Relaxed crystal structures

CoScS (Pnma), relaxed in r2SCAN:
{"group": "Pnma", "cell": {"a": 6.234, "b": 3.61, "c": 6.956}, "sites": [["Sc", "4c", 0.0258, 0.25, 0.6829], ["Co", "4c", 0.1436, 0.25, 0.0607], ["S", "4c", 0.2648, 0.25, 0.3784]]}
